Relaxed point defects in Ca2LaGeS4Cl3 (Cmc21)

Each is one defect in a periodic cell, named by the atoms that it adds and removes. Nearby atoms may have rearranged, and its site needn't be the most stable one. Unless it was free, the lattice is the bulk crystal's, which may come from another functional.

One interstitial S atom (Ca12Cl18Ge6La6S25, charge -2), loosely relaxed in r2SCAN:
67
Lattice="-9.4027 0 6.3564 4.7013 -8.7051 6.3564 4.7013 8.7051 6.3564" pbc="T T T"
S 0.205 -0.728 1.299
Ca -1.89 -1.469 3.002
Ge -0.052 2.779 3.641
S -0.008 0.745 4.486
S 0.134 -2.799 4.594
S 1.638 3.92 4.577
S 2.934 -5.219 4.726
Cl -2.909 -1.121 5.35
Cl 2.965 -1.016 5.884
Cl -4.654 2.173 5.882
Ca 2.048 1.572 6.254
La -0.163 5.395 6.264
Ca 2.779 -7.42 6.389
La 4.732 -3.396 6.439
Ca -2.037 1.313 6.355
Ca -7.206 1.076 6.485
Ge -0.077 -2.737 6.817
Ge 4.843 5.922 6.81
S -0.206 -0.684 7.648
S -3.024 5.003 7.6
S -1.822 -3.81 7.723
S -0.002 2.915 7.707
S 3.076 4.927 7.715
S 4.74 -5.93 7.782
S 1.666 -3.711 7.815
S -4.837 -0.928 7.88
Cl 6.361 1.109 8.813
Cl 3 1.181 8.811
Cl 0.022 6.584 8.771
Cl 1.693 -7.62 8.861
Cl -2.859 1.397 9.004
Cl 4.63 -2.106 9.062
Cl -6.515 1.404 9.198
Ca -2.478 -1.352 9.394
Ca -6.97 -1.427 9.531
Ca 1.862 -1.283 9.462
La -4.661 3.474 9.542
La -0.054 -5.349 9.599
La 4.758 3.383 9.596
Ge 0.038 2.885 9.948
Cl -4.641 -2.932 10.044
Ge -4.672 -6.117 10.078
S 0.054 0.833 10.784
S 1.809 3.893 10.846
S 2.844 -4.96 10.896
S -0.188 -2.749 10.856
S -1.692 3.906 10.903
S -4.695 5.899 10.938
S -2.87 -5.323 11.135
Cl -1.712 7.51 11.567
Cl 2.927 -0.996 11.986
Cl 6.378 -1.129 12.064
Cl -3.042 -0.955 12.11
Cl 4.718 2.138 12.168
Cl -4.669 2.278 12.153
Ca 2.024 1.616 12.639
Ca -1.971 1.532 12.657
La 0.017 5.517 12.819
Ge -0.106 -2.672 13.065
S -0.086 -0.62 13.884
S -1.791 -3.69 14.113
S -2.831 4.896 14.118
S 0.015 2.868 14.21
Cl 3.039 1.107 15.103
Ca 1.964 -1.389 15.581
Ca -2.029 -1.365 15.866
S 0.001 0.496 17.131

One interstitial S atom (Ca12Cl18Ge6La6S25, charge -1, atomic moments summing to 0.7 μB), loosely relaxed in r2SCAN:
67
Lattice="-9.4027 0 6.3564 4.7013 -8.7051 6.3564 4.7013 8.7051 6.3564" pbc="T T T"
S 0.108 -0.699 1.283
Ca -1.96 -1.464 3.052
Ca 2.213 -1.346 3.183
Ge -0.024 2.797 3.625
S 0.032 0.746 4.449
S 0.08 -2.796 4.586
S 1.686 3.892 4.562
S 2.917 -5.17 4.685
Cl -2.953 -1.096 5.461
Cl 2.986 -1.022 5.814
Cl -4.682 2.123 5.862
Ca -1.994 1.374 6.321
Ca 2.049 1.554 6.293
La -0.106 5.383 6.303
Ca 2.712 -7.385 6.38
Ca -7.394 1.256 6.382
Ge -0.054 -2.73 6.813
Ge 4.795 5.944 6.811
S -0.122 -0.666 7.62
S -1.805 -3.763 7.748
S 0.015 2.909 7.733
S 3.041 4.925 7.721
S -2.982 4.999 7.653
S 4.678 -5.873 7.761
S 1.69 -3.729 7.775
S -4.735 -1.054 8.1
Cl 6.364 1.106 8.814
Cl 3.011 1.163 8.833
Cl 1.684 -7.617 8.884
Cl -2.87 1.391 8.932
Cl 0.013 6.58 8.851
Cl 4.657 -2.128 8.983
Cl -6.511 1.396 8.995
Ca -2.236 -1.337 9.464
Ca 1.931 -1.332 9.452
La -4.675 3.47 9.531
La -0.034 -5.349 9.59
La 4.748 3.377 9.592
Cl -4.676 -2.901 9.863
Ge -4.697 -6.08 10.045
Ge 0.023 2.851 9.968
S 0.02 0.783 10.77
S 2.883 -4.951 10.908
S -0.102 -2.776 10.88
S 1.793 3.842 10.889
S -1.709 3.88 10.915
S -4.684 5.905 10.941
S -2.902 -5.205 11.055
Cl -1.683 7.589 11.779
Cl 2.968 -1.038 11.976
Cl 6.379 -1.129 12.051
Cl -3.031 -1.003 12.088
Cl -4.679 2.247 12.13
Cl 4.7 2.151 12.182
La -4.691 -3.371 12.718
Ca -1.995 1.492 12.654
Ca 2.012 1.502 12.652
La 0.03 5.403 12.8
Ge -0.053 -2.688 13.097
S -0.035 -0.635 13.913
S -1.77 -3.704 14.089
S -2.863 4.953 14.135
S 0.004 2.826 14.174
Cl 3.033 1.103 15.147
Ca 1.993 -1.394 15.724
Ca -2.027 -1.385 15.852
S -0.017 0.545 17.136

One interstitial Ca atom (Ca13Cl18Ge6La6S24, charge +2), loosely relaxed in r2SCAN:
67
Lattice="-9.4027 0 6.3564 4.7013 -8.7051 6.3564 4.7013 8.7051 6.3564" pbc="T T T"
S 0.008 -0.672 1.275
Ca -2.036 -1.416 3.071
Ca 1.879 -1.492 3.245
Ge 0.026 2.782 3.651
S 0.068 0.7 4.423
S 2.907 -4.874 4.556
S -0.106 -2.857 4.598
S 1.786 3.789 4.576
Cl -6.448 -1.098 5.704
Cl -2.967 -1.117 5.704
Cl 3.021 -1.09 5.669
Cl -4.701 2.179 5.857
Ca 2.617 -7.25 6.338
Ca -1.784 1.497 6.285
La 4.671 -3.335 6.415
Ca 2.077 1.426 6.36
La 0.041 5.375 6.404
Ge -0.01 -2.746 6.818
Ge 4.7 5.968 6.83
Ca -4.702 -0.024 7.372
S 0.016 -0.685 7.625
S 1.748 -3.759 7.735
S 2.958 4.93 7.743
S 4.631 -5.834 7.788
S -1.767 -3.746 7.767
S 0.078 2.859 7.778
S -2.947 4.917 7.787
Cl 1.682 -7.601 8.912
Cl -4.708 -2.16 8.941
Cl -2.903 1.146 8.873
Cl 3.034 1.084 8.894
Cl 6.377 1.099 8.882
Cl -6.497 1.163 8.866
Cl 4.707 -2.169 9.02
Cl -0.008 6.516 9.081
La 0.001 -5.342 9.479
Ca 2.05 -1.424 9.539
Ca -1.861 -1.48 9.607
La 4.704 3.335 9.575
La -4.716 3.485 9.644
Ge -4.757 -5.92 10.004
Ge 0.026 2.69 9.99
S 0.007 0.635 10.804
S -2.996 -4.885 10.907
S -1.757 3.685 10.907
S 1.759 3.705 10.948
S 2.983 -4.922 10.956
S 0.07 -2.912 10.972
S -4.673 5.94 10.959
Cl -3.033 -1.125 12.021
Cl 3.029 -1.126 12.097
Cl 6.396 -1.086 12.09
Cl -4.676 2.139 12.16
Cl 4.672 2.186 12.227
Ca -2.903 -7.16 12.623
Ca -2.014 1.35 12.715
Ca 2.02 1.354 12.71
La -0.04 5.142 12.665
Ge 0.005 -2.782 13.194
S -0.021 -0.708 13.969
S -1.755 -3.787 14.117
S -0.007 2.779 14.134
S -2.956 4.941 14.11
Cl 3 1.109 15.275
Ca 2.003 -1.4 15.797
Ca -2.035 -1.406 15.889
S -0.074 0.717 17.147

One interstitial La atom (Ca12Cl18Ge6La7S24, charge +3), relaxed in r2SCAN:
67
Lattice="-9.4027 0 6.3564 4.7013 -8.7051 6.3564 4.7013 8.7051 6.3564" pbc="T T T"
S 0.051 -0.661 1.283
Ca -2.045 -1.416 2.996
Ca 1.805 -1.55 3.32
Ge 0.038 2.805 3.644
S 0.095 0.717 4.414
S 2.887 -4.856 4.554
S -0.18 -2.875 4.602
S 1.793 3.812 4.581
Cl -6.464 -1.11 5.65
Cl -2.948 -1.102 5.654
Cl 3.019 -1.079 5.667
Cl -4.709 2.186 5.862
Ca 2.589 -7.231 6.338
Ca -1.704 1.538 6.257
La 4.66 -3.317 6.423
Ca 2.102 1.438 6.361
La 0.048 5.386 6.406
Ge -0.03 -2.729 6.814
Ge 4.727 5.978 6.837
La -4.713 -0.059 7.438
S -0.001 -0.67 7.622
S 1.734 -3.743 7.716
S 2.981 4.929 7.726
S 4.599 -5.811 7.785
S -1.79 -3.719 7.774
S 0.113 2.87 7.779
S -2.952 4.895 7.793
Cl 1.682 -7.599 8.924
Cl 3.038 1.078 8.894
Cl 6.374 1.095 8.882
Cl -6.557 1.226 8.899
Cl -2.84 1.185 8.903
Cl -4.714 -2.253 9
Cl 4.703 -2.173 9.034
Cl -0.005 6.49 9.097
La -0.002 -5.346 9.423
Ca 2.06 -1.423 9.539
La 4.713 3.317 9.566
Ca -1.773 -1.517 9.673
La -4.726 3.56 9.692
Ge -4.783 -5.907 9.995
Ge 0.038 2.657 9.98
S 0.018 0.61 10.811
S -3.02 -4.871 10.897
S 2.995 -4.907 10.948
S -1.751 3.654 10.898
S 1.776 3.666 10.928
S 0.116 -2.959 10.983
S -4.654 6.004 10.965
Cl -3.04 -1.126 12.007
Cl 3.027 -1.133 12.114
Cl 6.404 -1.077 12.122
Cl -4.663 2.133 12.151
Cl 4.661 2.218 12.257
Ca -2.982 -7.111 12.591
La -0.014 5.045 12.607
Ca -2.013 1.327 12.723
Ca 2.028 1.336 12.717
Ge -0.004 -2.805 13.2
S -0.039 -0.724 13.956
S -1.769 -3.801 14.118
S -0.008 2.756 14.124
S -2.928 4.946 14.105
Cl 2.995 1.108 15.293
Ca 2.012 -1.404 15.72
Ca -2.053 -1.4 15.898
S -0.109 0.733 17.14

One interstitial La atom (Ca12Cl18Ge6La7S24, charge +2, atomic moments summing to 0.6 μB), relaxed in r2SCAN:
67
Lattice="-9.4027 0 6.3564 4.7013 -8.7051 6.3564 4.7013 8.7051 6.3564" pbc="T T T"
S 0.044 -0.67 1.275
Ca -2.041 -1.428 2.991
Ca 1.827 -1.527 3.329
Ge 0.039 2.797 3.634
S 0.089 0.716 4.416
S 2.892 -4.883 4.57
S -0.147 -2.869 4.616
S 1.79 3.809 4.568
Cl -2.894 -1.082 5.576
Cl 3.007 -1.074 5.716
Cl -4.705 2.14 5.861
Ca 2.6 -7.232 6.333
Ca -1.74 1.507 6.265
La 4.674 -3.322 6.391
Ca 2.086 1.454 6.362
La 0.039 5.378 6.385
Ge -0.023 -2.728 6.834
Ge 4.722 5.971 6.82
La -4.703 -0.218 7.441
S 0.006 -0.665 7.634
S 1.735 -3.754 7.735
S 2.974 4.925 7.715
S 4.623 -5.816 7.772
S -1.782 -3.696 7.805
S 0.09 2.873 7.781
S -2.949 4.899 7.77
Cl 1.686 -7.595 8.902
Cl 3.034 1.084 8.891
Cl 6.365 1.105 8.874
Cl -6.552 1.188 8.904
Cl -2.834 1.155 8.914
Cl 4.706 -2.172 9.017
Cl -0.005 6.522 9.024
Cl -4.715 -2.316 9.199
La -0.011 -5.356 9.463
Ca 2.06 -1.418 9.535
La 4.694 3.33 9.576
La -4.706 3.496 9.643
Ca -1.788 -1.479 9.692
Ge -4.779 -5.93 9.989
Ge 0.03 2.71 10
S 0.02 0.646 10.814
S -3.005 -4.92 10.917
S 2.989 -4.923 10.939
S -1.768 3.698 10.89
S 1.782 3.71 10.921
S -4.672 5.955 10.947
S 0.108 -2.941 10.979
Cl -1.812 7.615 11.928
Cl -3.022 -1.1 12.061
Cl 3.027 -1.112 12.099
Cl 6.399 -1.077 12.101
Cl -4.674 2.142 12.152
Cl 4.663 2.212 12.253
Ca -2.954 -7.181 12.594
Ca -2.006 1.387 12.718
Ca 2.014 1.379 12.705
La -0.025 5.161 12.668
Ge -0.003 -2.793 13.196
S -0.032 -0.714 13.955
S -1.76 -3.794 14.116
S -0.007 2.784 14.128
S -2.94 4.964 14.126
Cl 2.992 1.11 15.267
Ca 2.009 -1.417 15.715
Ca -2.044 -1.396 15.886
S -0.117 0.71 17.136

One interstitial Ge atom (Ca12Cl18Ge7La6S24, charge +4), loosely relaxed in r2SCAN:
67
Lattice="-9.4027 0 6.3564 4.7013 -8.7051 6.3564 4.7013 8.7051 6.3564" pbc="T T T"
S 0.019 -0.708 1.277
Ca -2.073 -1.35 3.085
Ge 2.26 -3.62 3.294
Ca 1.78 -0.57 3.372
Ge -0.024 2.915 3.612
S 0.384 -2.926 4.347
S -0.146 0.864 4.507
S 3.172 -5.047 4.62
S 1.739 3.822 4.604
Cl -2.837 -1.1 5.672
Cl 3.06 -1.075 5.718
Cl -6.351 -1.127 5.794
Cl -4.689 2.176 5.754
Ca 2.645 -7.362 6.394
Ca 1.957 1.441 6.36
Ca -2.118 1.574 6.362
La -0.037 5.359 6.44
Ge 4.544 5.968 6.845
Ge 0.165 -2.785 6.875
S -1.687 -3.735 7.622
S 0.158 -0.728 7.562
S 4.716 -5.876 7.732
S 1.869 -3.891 7.675
S -0.023 2.811 7.769
S -2.923 4.956 7.8
S 2.836 4.954 7.783
Cl -6.293 1.372 8.728
Cl 2.906 0.794 8.833
Cl 1.648 -7.602 8.88
Cl -3.061 1.022 8.871
Cl 6.391 1.124 8.969
Cl -5.423 -2.228 9.083
Cl 4.794 -2.147 9.075
Cl 0.009 6.448 9.205
La 4.279 3.001 9.423
La 0.022 -5.331 9.544
Ca -1.777 -1.31 9.511
Ca 2.114 -1.703 9.612
La -4.607 3.415 9.64
Ge -4.392 -6.022 9.858
Ge -0.054 2.654 9.967
S -2.839 -4.816 10.836
S -0.011 0.625 10.809
S 2.914 -4.784 10.876
S 1.77 3.635 10.87
S -0.003 -2.867 10.993
S -1.736 3.717 10.964
S -4.633 5.887 11.032
Cl -3.011 -1.082 11.937
Cl 3.043 -1.105 12.115
Cl 6.413 -1.125 12.126
Cl 4.713 2.187 12.096
Cl -4.745 2.177 12.297
La 0.15 5.402 12.436
Ca -2.599 -7.188 12.592
Ca 2.008 1.345 12.712
Ca -2.005 1.348 12.753
La -4.496 -3.273 12.898
Ge 0.031 -2.73 13.216
S 0.013 -0.664 14.017
S -3.089 4.547 13.999
S 0.011 2.946 14.065
S -1.713 -3.744 14.156
Cl 2.996 1.143 15.262
Ca -1.97 -1.419 15.934
Ca 2.056 -1.379 15.915
S 0.056 0.731 17.177

One interstitial Ge atom (Ca12Cl18Ge7La6S24, charge +2), loosely relaxed in r2SCAN:
67
Lattice="-9.4027 0 6.3564 4.7013 -8.7051 6.3564 4.7013 8.7051 6.3564" pbc="T T T"
S 0.03 -0.78 1.308
Ca -2.052 -1.457 3.133
Ge 2.366 -3.196 3.27
Ca 1.768 -0.533 3.424
Ge -0.03 2.92 3.628
S 3.004 -4.999 4.527
S 0.078 -2.925 4.497
S -0.13 0.897 4.569
S 1.739 3.843 4.593
Cl -2.905 -1.051 5.678
Cl 3.061 -1.058 5.718
Cl -4.706 2.182 5.728
Cl -6.376 -1.152 5.765
Ca 2.682 -7.381 6.426
Ca 1.981 1.503 6.437
Ca -2.128 1.579 6.385
La -0.027 5.365 6.432
Ge 0.103 -2.791 6.787
Ge 4.647 5.867 6.868
S 0.094 -0.741 7.586
S -1.675 -3.791 7.661
S 1.845 -3.843 7.667
S 4.726 -5.893 7.753
S -0.036 2.84 7.794
S -2.928 4.945 7.753
S 2.886 4.874 7.77
Cl -6.261 1.332 8.678
Cl -4.529 -2.173 8.835
Cl 1.696 -7.639 8.921
Cl 2.946 0.917 8.894
Cl -3.003 1.108 8.906
Cl 6.356 1.07 8.911
Cl 4.749 -2.154 9.025
Cl 0.008 6.485 9.112
La 0.029 -5.343 9.495
Ca 2.042 -1.601 9.546
Ca -1.927 -1.398 9.47
La 4.444 3.118 9.591
La -4.606 3.421 9.611
Ge -4.557 -5.992 9.899
Ge -0.04 2.681 10.005
S -0.03 0.635 10.815
S -2.918 -4.894 10.884
S 2.905 -4.783 10.881
S 1.776 3.649 10.908
S -0.025 -2.874 10.957
S -1.726 3.763 10.97
S -4.672 5.886 11.02
Cl -2.99 -1.114 12.012
Cl 3.03 -1.116 12.061
Cl 6.409 -1.13 12.107
Cl -4.75 2.096 12.151
Cl 4.723 2.11 12.226
Ca -2.629 -7.251 12.559
La 0.175 5.392 12.603
Ca 1.988 1.324 12.73
Ca -2.041 1.384 12.714
La -4.581 -3.315 12.823
Ge 0.01 -2.744 13.179
S 0.017 -0.692 14.011
S -3.078 4.5 14.012
S -1.724 -3.761 14.136
S 0.005 2.863 14.073
Cl 3.013 1.091 15.279
Ca -1.998 -1.432 15.905
Ca 2.045 -1.426 15.915
S -0.017 0.715 17.173

One interstitial Ge atom (Ca12Cl18Ge7La6S24, charge +3, atomic moments summing to 0.7 μB), loosely relaxed in r2SCAN:
67
Lattice="-9.4027 0 6.3564 4.7013 -8.7051 6.3564 4.7013 8.7051 6.3564" pbc="T T T"
S 0.015 -0.728 1.292
Ca -2.046 -1.406 3.126
Ca 1.866 -0.557 3.302
Ge 2.272 -3.354 3.389
Ge -0.009 2.889 3.623
S 0.139 -2.956 4.478
S -0.084 0.831 4.505
S 3.072 -5.019 4.582
S 1.749 3.817 4.604
Cl -2.883 -1.077 5.686
Cl 3.049 -1.118 5.651
Cl -4.682 2.184 5.735
Cl -6.371 -1.128 5.765
Ca 2.657 -7.378 6.439
Ca 1.966 1.451 6.391
Ca -2.092 1.551 6.358
La -0.024 5.355 6.426
Ge 0.107 -2.789 6.83
Ge 4.603 5.933 6.861
S 0.101 -0.738 7.588
S 4.725 -5.893 7.744
S 1.838 -3.861 7.675
S -1.709 -3.763 7.655
S -0.019 2.825 7.79
S 2.877 4.913 7.778
S -2.922 4.95 7.76
Cl -6.264 1.406 8.662
Cl 1.671 -7.627 8.925
Cl -4.844 -2.181 8.914
Cl 2.925 0.851 8.852
Cl -3.019 1.089 8.888
Cl 6.368 1.097 8.923
Cl 4.759 -2.154 9.06
Cl 0.023 6.475 9.127
La 0.019 -5.339 9.521
Ca -1.94 -1.382 9.482
La 4.362 3.05 9.519
Ca 2.046 -1.642 9.574
La -4.588 3.436 9.631
Ge -4.492 -5.996 9.872
Ge -0.045 2.676 9.998
S -0.035 0.629 10.801
S -2.887 -4.851 10.853
S 2.925 -4.818 10.882
S 1.776 3.642 10.9
S -0.039 -2.865 10.968
S -1.735 3.757 10.971
S -4.65 5.898 11.028
Cl -3.008 -1.096 12.002
Cl 3.035 -1.119 12.074
Cl 6.414 -1.128 12.111
Cl 4.714 2.138 12.178
Cl -4.73 2.164 12.249
Ca -2.608 -7.214 12.537
La 0.149 5.397 12.566
Ca 1.983 1.316 12.72
Ca -2.018 1.362 12.719
La -4.525 -3.308 12.876
Ge 0.019 -2.737 13.19
S 0.023 -0.678 14.012
S 0.002 2.888 14.064
S -3.05 4.605 14.054
S -1.718 -3.746 14.152
Cl 2.993 1.111 15.278
Ca -1.984 -1.418 15.913
Ca 2.068 -1.427 15.9
S -0.012 0.742 17.178

One interstitial Ge atom (Ca12Cl18Ge7La6S24, charge +1, atomic moments summing to 0.6 μB), loosely relaxed in r2SCAN:
67
Lattice="-9.4027 0 6.3564 4.7013 -8.7051 6.3564 4.7013 8.7051 6.3564" pbc="T T T"
S 0 -0.734 1.319
Ca -2.038 -1.479 3.116
Ge 2.426 -3.291 3.313
Ca 1.762 -0.623 3.425
Ge -0.019 2.904 3.639
S 0.095 -2.926 4.515
S -0.099 0.88 4.58
S 1.749 3.846 4.591
S 3.075 -5.061 4.683
Cl -2.915 -1.073 5.663
Cl -4.72 2.146 5.738
Cl -6.409 -1.186 5.763
Cl 3.066 -1.03 5.757
Ca 2.723 -7.423 6.438
Ca 1.994 1.527 6.434
Ca -2.123 1.563 6.365
La 0.004 5.36 6.436
Ge 0.09 -2.796 6.799
Ge 4.65 5.873 6.789
S 0.087 -0.74 7.592
S -1.688 -3.791 7.683
S 1.83 -3.843 7.69
S -2.922 4.94 7.705
S 4.716 -5.867 7.764
S -0.052 2.837 7.798
S 2.846 4.871 7.784
Cl -6.298 1.32 8.73
Cl -4.516 -2.102 8.827
Cl 1.698 -7.64 8.933
Cl 2.936 0.928 8.901
Cl -3.012 1.131 8.888
Cl 6.353 1.085 8.929
Cl 4.744 -2.168 9.014
Cl -0.009 6.51 9.098
La 0.019 -5.358 9.505
Ca 2.05 -1.598 9.53
Ca -1.923 -1.365 9.476
La 4.424 3.164 9.565
La -4.631 3.464 9.58
Ge -4.548 -6.016 9.945
Ge -0.05 2.712 10.011
S -0.051 0.667 10.823
S -4.726 5.916 10.833
S -2.883 -4.924 10.9
S 2.915 -4.802 10.898
S -0.022 -2.863 10.929
S 1.761 3.67 10.933
S -1.739 3.793 10.971
Cl -2.986 -1.077 12.015
Cl 3.039 -1.115 12.043
Cl 6.41 -1.135 12.073
Cl -4.744 2.144 12.15
Cl 4.727 2.114 12.216
Ca -2.662 -7.293 12.608
La 0.147 5.381 12.642
Ca 1.992 1.329 12.718
Ca -2.055 1.446 12.738
La -4.558 -3.317 12.801
Ge 0.017 -2.736 13.152
S 0.021 -0.676 13.964
S -1.741 -3.754 14.068
S 0.032 2.858 14.108
S -3.034 4.469 14.117
Cl 3.02 1.08 15.255
Ca -2.004 -1.419 15.849
Ca 2.016 -1.436 15.891
S 0.017 0.666 17.158

Cl in place of one Ca atom (Ca11Cl19Ge6La6S24, charge +1), loosely relaxed in r2SCAN:
66
Lattice="-9.4027 0 6.3564 4.7013 -8.7051 6.3564 4.7013 8.7051 6.3564" pbc="T T T"
S -0.177 -0.834 1.287
Ca 2.099 -1.373 2.879
Ca -2.038 -1.553 3.221
Ge -0.278 2.922 3.829
S -0.137 0.802 4.401
S 0.183 -2.9 4.508
S 1.552 3.954 4.487
S 3.071 -4.842 4.576
Cl 3.052 -1.139 5.516
Cl -2.898 -1.215 5.805
Cl -6.444 -1.114 5.758
Ca 2.102 1.453 6.101
Cl -4.694 2.139 6.155
Ca 2.743 -7.469 6.359
Ca -2.083 1.369 6.426
La -0.033 5.334 6.59
Ge 0.057 -2.902 6.676
Ge 4.603 5.849 6.766
S 0.22 -0.963 7.643
S -1.466 -4.061 7.696
S 0.039 2.694 7.741
S 2.878 4.794 7.711
S 3.679 -5.244 7.935
S -2.96 5.02 7.858
S 1.998 -3.99 8.137
Cl 3.066 1.077 8.7
Cl -4.696 -2.163 8.769
Cl 4.647 -2.003 8.82
Cl 1.615 -7.718 8.921
Cl -2.937 0.911 8.95
Cl 6.568 1.069 8.974
Cl -6.531 1.221 9.087
Cl -0.023 6.472 9.231
Ca -2.011 -1.714 9.391
La -4.643 3.226 9.429
La 4.733 3.261 9.429
Ca 2.097 -1.303 9.725
Ge -4.56 -5.595 9.881
La -0.007 -5.502 9.931
Ge 0.109 2.678 9.964
S -2.809 -4.478 10.617
S -1.719 3.616 10.849
S 0.199 0.673 10.872
S 1.827 3.797 10.865
S -4.744 5.793 10.901
S 0.061 -2.801 11.017
S 2.765 -4.858 11.27
Cl -2.925 -1.024 11.903
Cl 6.36 -1.178 12.019
Cl 4.88 2.135 12.062
Cl -4.647 2.187 12.135
Cl 3.059 -1.04 12.257
La -0.142 5.378 12.51
Cl -3.519 -7.011 12.557
La -4.508 -3.201 12.57
Ca -1.929 1.376 12.701
Ca 2.209 1.608 12.727
Ge -0.021 -2.714 13.241
S -2.998 4.876 14.028
S -1.79 -3.818 14.05
S -0.085 -0.676 14.127
S 0.045 2.892 14.059
Cl 3.028 1.106 15.272
Ca -2.158 -1.68 15.854
Ca 2.004 -1.395 15.962
S 0.301 0.976 17.223

Cl in place of one Ca atom (Ca11Cl19Ge6La6S24, charge +3), loosely relaxed in r2SCAN:
66
Lattice="-9.4027 0 6.3564 4.7013 -8.7051 6.3564 4.7013 8.7051 6.3564" pbc="T T T"
Ca 2.186 -1.609 2.975
Ca -2.086 -1.233 3.58
Ge -0.34 2.965 3.763
S -0.237 0.83 4.345
S 1.527 3.927 4.433
S 3.037 -4.907 4.56
S 0.112 -2.872 4.561
Cl 3.039 -1.201 5.545
Cl -3.014 -1.03 6.042
Ca 2.057 1.356 5.99
Cl -4.722 2.15 6.246
Ca -2.012 1.551 6.533
La -0.082 5.417 6.478
Ge 0.08 -2.849 6.751
S 0.235 -0.84 7.582
S 4.248 7.223 7.642
S 0.23 2.854 7.719
S 3.181 5.337 7.728
S -1.506 -3.918 7.8
S -2.927 4.996 7.807
S 3.613 -5.179 7.88
S 1.914 -3.973 8.172
Cl 3.094 1.164 8.625
Cl 1.615 -7.664 8.824
Cl 4.633 -2.003 8.801
Cl 6.518 1.117 8.918
Cl -4.596 -2.264 8.953
Cl -2.919 1.042 9.024
Cl -6.631 1.021 9.115
La -4.821 3.15 9.205
Cl 0.136 6.505 9.154
Ca -1.912 -1.495 9.435
La 4.723 3.244 9.584
Ca 2.087 -1.232 9.653
Ge -4.569 -5.763 9.957
La -0.056 -5.491 9.955
Ge 0.174 2.758 9.953
S -4.703 5.722 10.704
S -2.825 -4.781 10.826
S 0.167 0.721 10.808
S -1.601 3.759 10.837
S 1.925 3.801 10.879
S 0.05 -2.767 10.997
S 2.723 -4.822 11.232
Cl 6.346 -1.115 11.931
Cl -2.924 -0.936 11.952
Cl -4.741 2.351 12.047
Cl 3.044 -1.022 12.188
Cl 4.767 2.197 12.167
Cl -1.85 7.366 12.222
La -4.452 -3.181 12.537
Ca 7.29 1.363 12.587
Ca -1.974 1.527 12.633
La 0.056 5.314 12.63
Cl -3.935 -7.494 12.689
Ca 2.114 1.493 12.763
Ge -4.305 5.483 12.786
Ge 0.035 -2.665 13.215
S -1.786 -3.701 14.028
S -2.779 4.594 14.036
S 0.013 -0.627 14.111
S 0.086 2.829 14.126
Cl 3.041 1.079 15.305
Ca -2.17 -1.524 15.771
Ca 2.151 -1.461 15.916
S 0.167 0.721 17.128

Cl in place of one Ca atom (Ca11Cl19Ge6La6S24, charge -1), loosely relaxed in r2SCAN:
66
Lattice="-9.4027 0 6.3564 4.7013 -8.7051 6.3564 4.7013 8.7051 6.3564" pbc="T T T"
S -0.113 -0.742 1.249
Ca 1.962 -1.304 3.071
Ca -2.014 -1.457 3.162
Ge -0.03 2.797 3.651
S -0.018 0.729 4.464
S 2.953 -4.898 4.599
S 0.029 -2.838 4.587
S 1.734 3.823 4.582
Cl -3.003 -1.107 5.674
Cl 2.976 -1.108 5.669
Cl -4.584 2.238 5.904
Ca 2.041 1.437 6.282
Ca 2.749 -7.293 6.435
Ca -2.023 1.394 6.379
La 0.005 5.336 6.404
La 4.656 -3.352 6.456
Ge -0.003 -2.764 6.817
Ge 4.641 5.906 6.82
S -1.732 -3.841 7.706
S -0.066 -0.721 7.663
S 2.898 4.862 7.744
S 4.646 -5.798 7.83
S 1.731 -3.765 7.794
S 0.009 2.803 7.773
S -2.95 4.95 7.798
Cl 3.071 1.062 8.822
Cl 1.67 -7.612 8.917
Cl -4.794 -2.061 8.859
Cl -2.982 1.031 8.943
Cl 4.622 -2.134 9.045
Cl 6.545 1.055 9.026
Cl -6.42 1.164 8.989
Cl 0.025 6.538 8.986
Ca -2.131 -1.597 9.532
La -4.73 3.279 9.523
La 4.709 3.344 9.539
Ca 1.943 -1.377 9.552
La 0.004 -5.357 9.688
Ge -4.616 -5.622 9.958
Ge 0.036 2.697 9.995
S -2.95 -4.458 10.745
S 0.071 0.66 10.856
S -1.707 3.688 10.945
S 1.812 3.723 10.889
S -4.725 5.843 10.941
S 2.943 -4.91 11.007
S 0.002 -2.8 11.009
Cl 6.397 -1.09 12.02
Cl -1.664 7.257 11.991
Cl -2.885 -7.384 12.075
Cl -3.049 -1.087 12.094
Cl 3.011 -1.094 12.096
Cl 4.771 2.143 12.157
Cl -4.666 2.175 12.217
Ca -1.994 1.368 12.731
Ca 2.092 1.455 12.711
La 0.067 5.307 12.686
Ge -0.019 -2.758 13.238
S -1.777 -3.817 14.089
S -0.043 -0.702 14.083
S -0.003 2.822 14.126
S -3.01 4.911 14.135
Cl 3.028 1.109 15.223
Ca -2.124 -1.642 15.853
Ca 2.055 -1.466 15.878
S 0.261 0.945 17.23
